Relaxed crystal structures

CsTaS4 (P21), relaxed in HSE06:
{"group": "P2_1", "cell": {"a": 8.702, "b": 6.635, "c": 7.715, "beta": 111.98}, "sites": [["Cs", "2a", 0.6986, 0.5, 0.2894], ["Ta", "2a", -0.1066, 0.9249, -0.0065], ["S", "2a", 0.2919, 0.2148, 0.2461], ["S", "2a", 0.0546, 0.1801, 0.2492], ["S", "2a", 0.3069, 0.507, 0.904], ["S", "2a", 0.9341, 0.1826, 0.7923]]}

CsTaS4 (P-1), relaxed in HSE06:
{"group": "P-1", "cell": {"a": 7.994, "b": 8.429, "c": 7.452, "alpha": 111.15, "beta": 115.98, "gamma": 80.78}, "sites": [["Cs", "2i", 0.2352, 0.7296, 0.5176], ["Ta", "2i", 0.1377, 0.1675, 0.1195], ["S", "2i", 0.1863, 0.8638, 0.0574], ["S", "2i", 0.2316, 0.2831, 0.4636], ["S", "2i", 0.3458, 0.1556, 0.9611], ["S", "2i", 0.194, 0.3808, 1.0092]]}

CsTaS4 (P21), relaxed in HSE06:
{"group": "P2_1", "cell": {"a": 7.452, "b": 6.214, "c": 8.407, "beta": 116.87}, "sites": [["Cs", "2a", 0.2909, 0.086, 0.623], ["Ta", "2a", 0.0771, -0.0179, 0.0397], ["S", "2a", 0.2898, 0.2706, 0.0327], ["S", "2a", 0.4132, 0.0743, 0.2545], ["S", "2a", 0.9151, 0.21, 0.1685], ["S", "2a", 0.8588, 0.179, 0.7559]]}

NaMgZnTa2N5 (Cc), relaxed in HSE06:
{"group": "Cc", "cell": {"a": 16.802, "b": 6.071, "c": 5.393, "beta": 90.1}, "sites": [["Na", "4a", 0, 0.3374, 0], ["Mg", "4a", 0.2071, 0.336, 0.0194], ["Zn", "4a", 0.7958, 0.3407, 0.0219], ["Ta", "4a", 0.1067, 0.1608, 0.5198], ["Ta", "4a", 0.8965, 0.1631, 0.5148], ["N", "4a", 0.0019, 0.2817, 0.4466], ["N", "4a", 0.1157, 0.1336, 0.8787], ["N", "4a", 0.8853, 0.1312, 0.8722], ["N", "4a", 0.1941, 0.3347, 0.4101], ["N", "4a", 0.8103, 0.3417, 0.4028]]}

KCaZnTa2N5 (Cc), relaxed in HSE06:
{"group": "Cc", "cell": {"a": 17.222, "b": 6.491, "c": 5.626, "beta": 92.3}, "sites": [["K", "4a", 0, 0.3476, 0], ["Ca", "4a", 0.2233, 0.3361, 0.0449], ["Zn", "4a", 0.8064, 0.3486, 0.0236], ["Ta", "4a", 0.1164, 0.1434, 0.55], ["Ta", "4a", 0.9036, 0.1545, 0.4937], ["N", "4a", 0.011, 0.2423, 0.479], ["N", "4a", 0.1264, 0.1196, 0.8945], ["N", "4a", 0.877, 0.1044, 0.8221], ["N", "4a", 0.2016, 0.311, 0.4614], ["N", "4a", 0.8348, 0.3667, 0.381]]}

KYbZnTa2N5 (Cc), relaxed in HSE06:
{"group": "Cc", "cell": {"a": 17.262, "b": 6.486, "c": 5.628, "beta": 92.06}, "sites": [["K", "4a", 0, 0.3482, 0], ["Yb", "4a", 0.2231, 0.3337, 0.043], ["Zn", "4a", 0.8069, 0.3483, 0.0235], ["Ta", "4a", 0.1161, 0.1439, 0.5477], ["Ta", "4a", 0.9037, 0.1538, 0.4952], ["N", "4a", 0.0109, 0.2417, 0.4785], ["N", "4a", 0.1258, 0.1199, 0.8922], ["N", "4a", 0.8777, 0.1057, 0.8247], ["N", "4a", 0.2017, 0.3117, 0.4593], ["N", "4a", 0.835, 0.3658, 0.3811]]}

LiMgZnTa2N5 (Cc), relaxed in r2SCAN:
{"group": "Cc", "cell": {"a": 16.616, "b": 5.863, "c": 5.285, "beta": 90.02}, "sites": [["Li", "4a", 0, 0.3371, 0.01], ["Mg", "4a", 0.2042, 0.3334, 0.0167], ["Zn", "4a", 0.7978, 0.3377, 0.0208], ["Ta", "4a", 0.1011, 0.1683, 0.5162], ["Ta", "4a", 0.9006, 0.1707, 0.5132], ["N", "4a", 0.0013, 0.3176, 0.4154], ["N", "4a", 0.1043, 0.1444, 0.8858], ["N", "4a", 0.8958, 0.1429, 0.8823], ["N", "4a", 0.195, 0.3278, 0.4121], ["N", "4a", 0.8084, 0.3362, 0.4049]]}

Li4Mg4Zn4Ta7VN20 (P1), relaxed in HSE06:
{"group": "P1", "cell": {"a": 8.762, "b": 7.878, "c": 7.868, "alpha": 96.12, "beta": 104.41, "gamma": 75.61}, "sites": [["Li", "1a", 0, 0.1736, 0.8364], ["Li", "1a", -0.0023, 0.6683, 0.3264], ["Li", "1a", -0.0068, 0.0892, 0.4174], ["Li", "1a", 0.0021, 0.5835, 0.923], ["Mg", "1a", 0.3973, 0.0762, 0.9411], ["Mg", "1a", 0.3983, 0.5713, 0.4318], ["Mg", "1a", 0.4017, 0.9914, 0.5207], ["Mg", "1a", 0.3986, 0.4907, 0.0216], ["Zn", "1a", 0.5903, 0.2816, 0.7375], ["Zn", "1a", 0.5899, 0.7807, 0.2352], ["Zn", "1a", 0.5854, 0.1941, 0.3259], ["Zn", "1a", 0.5886, 0.6934, 0.8227], ["V", "1a", 0.1978, 0.2934, 0.2223], ["Ta", "1a", 0.1961, 0.7898, 0.716], ["Ta", "1a", 0.1959, 0.3692, 0.6304], ["Ta", "1a", 0.1953, 0.8828, 0.1383], ["Ta", "1a", 0.8011, 0.3909, 0.1209], ["Ta", "1a", 0.797, 0.892, 0.6174], ["Ta", "1a", 0.7953, 0.4718, 0.5395], ["Ta", "1a", 0.7943, 0.9733, 0.0377], ["N", "1a", 0.0103, 0.3622, 0.06], ["N", "1a", -0.0035, 0.8652, 0.541], ["N", "1a", -0.0045, 0.2973, 0.6139], ["N", "1a", -0.0025, 0.8032, 0.1134], ["N", "1a", 0.2022, 0.454, 0.4077], ["N", "1a", 0.2018, 0.9607, 0.9142], ["N", "1a", 0.2033, 0.0837, 0.3089], ["N", "1a", 0.2032, 0.5647, 0.8047], ["N", "1a", 0.7878, 0.5648, 0.3154], ["N", "1a", 0.7889, 0.066, 0.8144], ["N", "1a", 0.7838, 0.1742, 0.2069], ["N", "1a", 0.7885, 0.6729, 0.7083], ["N", "1a", 0.37, 0.2775, 0.1416], ["N", "1a", 0.3828, 0.7718, 0.6294], ["N", "1a", 0.3842, 0.1938, 0.715], ["N", "1a", 0.3807, 0.6997, 0.2102], ["N", "1a", 0.6143, 0.467, 0.939], ["N", "1a", 0.6114, 0.9669, 0.4355], ["N", "1a", 0.6088, 0.3835, 0.5203], ["N", "1a", 0.6083, 0.8844, 0.0194]]}

LiMg8Zn4Ta7N20 (P1), relaxed in r2SCAN:
{"group": "P1", "cell": {"a": 8.905, "b": 7.901, "c": 7.888, "alpha": 96.93, "beta": 104.5, "gamma": 75.42}, "sites": [["Li", "1a", 0.0072, 0.6626, 0.3401], ["Mg", "1a", 0.0084, 0.1708, 0.8457], ["Mg", "1a", 0.0054, 0.0842, 0.4166], ["Mg", "1a", 0.0071, 0.5821, 0.9358], ["Mg", "1a", 0.3999, 0.563, 0.4299], ["Mg", "1a", 0.4025, 0.9852, 0.5192], ["Mg", "1a", 0.5936, 0.2758, 0.7394], ["Mg", "1a", 0.5961, 0.7797, 0.2335], ["Mg", "1a", 0.594, 0.6874, 0.8214], ["Zn", "1a", 0.4077, 0.0933, 0.9508], ["Zn", "1a", 0.4128, 0.4838, 0.0448], ["Zn", "1a", 0.5825, 0.1959, 0.3268], ["Zn", "1a", 0.2029, 0.2968, 0.2291], ["Ta", "1a", 0.2055, 0.78, 0.7167], ["Ta", "1a", 0.2043, 0.3716, 0.6462], ["Ta", "1a", 0.2029, 0.8762, 0.14], ["Ta", "1a", 0.799, 0.3917, 0.1254], ["Ta", "1a", 0.8035, 0.8896, 0.6211], ["Ta", "1a", 0.802, 0.4722, 0.5411], ["Ta", "1a", 0.7998, 0.973, 0.041], ["N", "1a", 0.9869, 0.3695, 0.041], ["N", "1a", 0.0013, 0.8756, 0.5496], ["N", "1a", -0.0004, 0.2908, 0.6183], ["N", "1a", -0.0006, 0.7988, 0.1154], ["N", "1a", 0.2031, 0.4795, 0.4474], ["N", "1a", 0.2086, 0.9618, 0.9129], ["N", "1a", 0.2011, 0.0598, 0.3175], ["N", "1a", 0.2058, 0.5679, 0.83], ["N", "1a", 0.7943, 0.5705, 0.3234], ["N", "1a", 0.8007, 0.0677, 0.8186], ["N", "1a", 0.7991, 0.1677, 0.2201], ["N", "1a", 0.8033, 0.67, 0.7201], ["N", "1a", 0.3954, 0.2767, 0.1434], ["N", "1a", 0.3882, 0.766, 0.6339], ["N", "1a", 0.3901, 0.1883, 0.7129], ["N", "1a", 0.3895, 0.7009, 0.2186], ["N", "1a", 0.6128, 0.4664, 0.9481], ["N", "1a", 0.6199, 0.9677, 0.446], ["N", "1a", 0.6192, 0.3899, 0.5288], ["N", "1a", 0.6158, 0.8878, 0.0159]]}

KTaS4 (P1), relaxed in HSE06:
{"group": "P1", "cell": {"a": 8.83, "b": 6.544, "c": 7.169, "alpha": 96.71, "beta": 115.53, "gamma": 91.23}, "sites": [["K", "1a", 0.304, 0, 0.746], ["K", "1a", 0.7184, 0.5546, 0.2562], ["Ta", "1a", 0.1193, 0.4379, 0.0569], ["Ta", "1a", 0.8946, 0.9401, 1.0132], ["S", "1a", 0.3175, 0.5159, 0.9601], ["S", "1a", 0.6881, 0.0592, 0.0964], ["S", "1a", 0.2948, 0.298, 0.3623], ["S", "1a", 0.6952, 0.6613, 0.7898], ["S", "1a", 0.0422, 0.2389, 0.3069], ["S", "1a", 0.9187, 0.6342, 0.7626], ["S", "1a", 0.9677, 0.1412, 0.8048], ["S", "1a", 0.0817, 0.7427, 0.263]]}

KTaS4 (P1), relaxed in HSEsol:
{"group": "P1", "cell": {"a": 8.255, "b": 6.47, "c": 6.848, "alpha": 96.42, "beta": 111.68, "gamma": 91.56}, "sites": [["K", "1a", 0.304, 0, 0.746], ["K", "1a", 0.6901, 0.5592, 0.274], ["Ta", "1a", 0.1094, 0.4441, 0.0457], ["Ta", "1a", 0.8829, 0.951, 0.0282], ["S", "1a", 0.3119, 0.5172, 0.9185], ["S", "1a", 0.67, 0.0633, 0.1379], ["S", "1a", 0.2976, 0.2895, 0.337], ["S", "1a", 0.6809, 0.6698, 0.8048], ["S", "1a", 0.0401, 0.2438, 0.32], ["S", "1a", 0.9163, 0.6544, 0.7627], ["S", "1a", 0.939, 0.1594, 0.795], ["S", "1a", 0.0761, 0.7461, 0.2686]]}

CsTaS4 (Cc), relaxed in HSE06:
{"group": "Cc", "cell": {"a": 8.25, "b": 14.508, "c": 6.198, "beta": 81.38}, "sites": [["Cs", "4a", 0, 0.1346, 0.25], ["Ta", "4a", 0.007, 0.5363, 0.0533], ["S", "4a", 0.1121, 0.3119, 0.602], ["S", "4a", 0.9392, 0.3591, 0.8533], ["S", "4a", 0.2106, 0.4541, 0.2065], ["S", "4a", 0.8048, 0.4434, 0.3171]]}

KTaS4 (P31), relaxed in r2SCAN:
{"group": "P3_1", "cell": {"a": 15.764, "c": 6.158}, "sites": [["K", "3a", 0.439, 0.2021, 0.4518], ["K", "3a", 0.2654, 0.7602, 0.0887], ["Ta", "3a", 0.4951, 0.0134, -0.029], ["Ta", "3a", 0.5748, 0.0008, 0.4711], ["S", "3a", 0.7421, 0.0433, 0.4924], ["S", "3a", 0.3938, 0.0863, -0.0148], ["S", "3a", 0.6543, 0.9567, 0.7452], ["S", "3a", 0.368, 0.9845, 0.2279], ["S", "3a", 0.6346, 0.1228, 0.1703], ["S", "3a", 0.5728, 0.1301, 0.6645], ["S", "3a", 0.5035, 0.881, 0.1849], ["S", "3a", 0.4222, 0.8919, 0.6855]]}

CsTaS4 (Cm), relaxed in r2SCAN:
{"group": "Cm", "cell": {"a": 17.714, "b": 17.059, "c": 6.346, "beta": 83.24}, "sites": [["Cs", "2a", 0.172, 0, 0.2533], ["Cs", "2a", 0.7264, 0, 0.078], ["Cs", "4b", -0.0255, 0.2702, 0.5499], ["Ta", "4b", 0.2777, 0.2229, 0.1617], ["Ta", "4b", 0.2138, 0.2767, 0.6857], ["S", "4b", 0.1383, 0.3937, 0.6801], ["S", "4b", 0.4028, 0.1672, 0.0906], ["S", "4b", 0.1077, 0.3167, 0.9303], ["S", "4b", 0.3332, 0.1184, 0.3428], ["S", "4b", 0.2938, 0.3349, 0.3741], ["S", "4b", 0.3186, 0.315, 0.8647], ["S", "4b", 0.1638, 0.1979, 0.4196], ["S", "4b", 0.2119, 0.1575, 0.9026]]}

CsTaS4 (Cm), relaxed in HSE06:
{"group": "Cm", "cell": {"a": 17.765, "b": 17.237, "c": 6.381, "beta": 84.06}, "sites": [["Cs", "2a", 0.172, 0, 0.2533], ["Cs", "2a", 0.7229, 0, 0.0758], ["Cs", "4b", 0.9676, 0.2639, 0.5596], ["Ta", "4b", 0.2709, 0.2243, 0.1782], ["Ta", "4b", 0.2067, 0.2775, 0.699], ["S", "4b", 0.1321, 0.3928, 0.6822], ["S", "4b", 0.3955, 0.1714, 0.1043], ["S", "4b", 0.1002, 0.3181, 0.9301], ["S", "4b", 0.3289, 0.1212, 0.3527], ["S", "4b", 0.2853, 0.3351, 0.3897], ["S", "4b", 0.3109, 0.3148, 0.8812], ["S", "4b", 0.1601, 0.1957, 0.4376], ["S", "4b", 0.2022, 0.1614, 0.9245]]}
